Relaxed structures: R-3c Ga2O3(01-12) on I4/mmm Ba4As2O(001)

1 cell of Ga2O3(01-12) on 1 of Ba4As2O(001), with [01-1-1] along [010]; the film is strained by +3.0% and −3.5% in the plane and +0.4% along its normal. The learned potential PET-MAD placed the film on the substrate, for up to three pairs of terminations. DFT then relaxed up to 6 Å on each side of the interface, with the rest of the substrate held and the rest of the film rigid, and the same atoms of each slab alone.

The interface (6 As, 12 Ba, 20 Ga and 33 O atoms), relaxed in r2SCAN+rVV10:
71
Lattice="5.1361 0 0 0 5.1361 0 0 0 56" pbc="T T F"
Ba 0.001 0.014 6.92
As 2.565 2.566 7.653
O 0.003 0.004 9.484
Ba 2.565 0.003 9.896
Ba 5.133 2.574 9.9
As 2.568 2.568 12.39
Ba 0 0 13.069
Ba 2.568 2.568 15.65
As 0 0 16.329
Ba 2.568 0 18.67
Ba 0 2.568 18.67
O 2.568 2.568 18.67
As 0 0 21.011
Ba 2.568 2.568 21.69
Ba 0 0 24.271
As 2.568 2.568 24.95
O 0.017 0.035 27.029
Ba 5.115 2.585 27.215
Ba 2.579 5.072 27.29
As 2.553 2.521 29.707
Ba 0.151 0.308 30.124
O 4.167 0.769 32.322
Ga 2.421 1.686 32.276
O 1.554 5.041 32.285
Ga 5.012 4.262 32.913
O 0.961 2.646 33.253
O 3.526 3.192 33.285
Ga 4.684 1.636 34.115
Ga 2.221 4.309 34.134
O 2.9 0.892 34.542
O 0.328 5.011 34.585
O 4.617 2.431 35.893
O 2.051 3.461 35.89
Ga 2.75 1.672 36.255
Ga 0.197 4.193 36.303
O 3.936 0.091 37.057
O 1.366 0.644 37.051
Ga 5.1 1.661 37.797
Ga 2.532 4.204 37.8
O 3.243 2.417 38.129
O 0.676 3.449 38.128
O 4.938 0.882 39.562
O 2.368 4.99 39.562
Ga 3.085 1.643 39.895
Ga 0.516 4.232 39.893
O 1.679 2.658 40.672
O 4.248 3.21 40.669
Ga 0.276 1.636 41.446
Ga 2.844 4.229 41.444
O 3.557 0.881 41.775
O 0.988 4.986 41.776
O 0.113 2.422 43.209
O 2.683 3.45 43.208
Ga 3.396 1.664 43.54
Ga 0.829 4.211 43.542
O 4.559 0.09 44.318
O 1.993 0.642 44.316
Ga 0.589 1.656 45.086
Ga 3.158 4.214 45.087
O 3.874 2.434 45.447
O 1.308 3.434 45.446
O 0.44 0.848 46.809
O 3.007 5.023 46.809
Ga 3.732 1.707 47.234
Ga 1.163 4.164 47.233
O 2.26 2.614 48.046
O 4.826 3.256 48.042
Ga 0.933 1.424 48.623
Ga 3.501 4.447 48.623
O 4.315 0.934 49.059
O 1.746 4.935 49.058

The strained slab of R-3c Ga2O3(01-12) alone (20 Ga and 30 O atoms), relaxed in r2SCAN+rVV10:
50
Lattice="5.1361 0 0 0 5.1361 0 0 0 30.24" pbc="T T F"
O 4.19 0.917 6.754
O 1.622 4.929 6.754
Ga 2.434 1.418 7.177
Ga 5.002 4.427 7.177
O 1.102 2.607 7.754
O 3.67 3.239 7.755
Ga 4.769 1.691 8.561
Ga 2.201 4.155 8.562
O 2.912 0.837 8.992
O 0.343 5.009 8.993
O 4.624 2.422 10.345
O 2.056 3.424 10.344
Ga 2.765 1.644 10.711
Ga 0.198 4.203 10.712
O 3.934 0.086 11.491
O 1.367 0.625 11.49
Ga 5.103 1.651 12.24
Ga 2.535 4.195 12.242
O 3.247 2.408 12.571
O 0.68 3.44 12.571
O 4.941 0.872 14.004
O 2.372 4.981 14.005
Ga 3.088 1.634 14.338
Ga 0.519 4.223 14.336
O 1.682 2.649 15.114
O 4.252 3.201 15.112
Ga 0.28 1.627 15.889
Ga 2.848 4.22 15.887
O 3.561 0.872 16.218
O 0.992 4.976 16.218
O 0.117 2.413 17.651
O 2.686 3.44 17.651
Ga 3.4 1.655 17.982
Ga 0.833 4.202 17.985
O 4.563 0.081 18.761
O 1.997 0.633 18.759
Ga 0.593 1.647 19.528
Ga 3.162 4.205 19.529
O 3.877 2.425 19.889
O 1.311 3.425 19.889
O 0.443 0.839 21.252
O 3.01 5.014 21.252
Ga 3.735 1.697 21.677
Ga 1.167 4.155 21.676
O 2.263 2.605 22.489
O 4.829 3.247 22.484
Ga 0.937 1.415 23.065
Ga 3.505 4.438 23.065
O 4.319 0.925 23.502
O 1.75 4.926 23.5
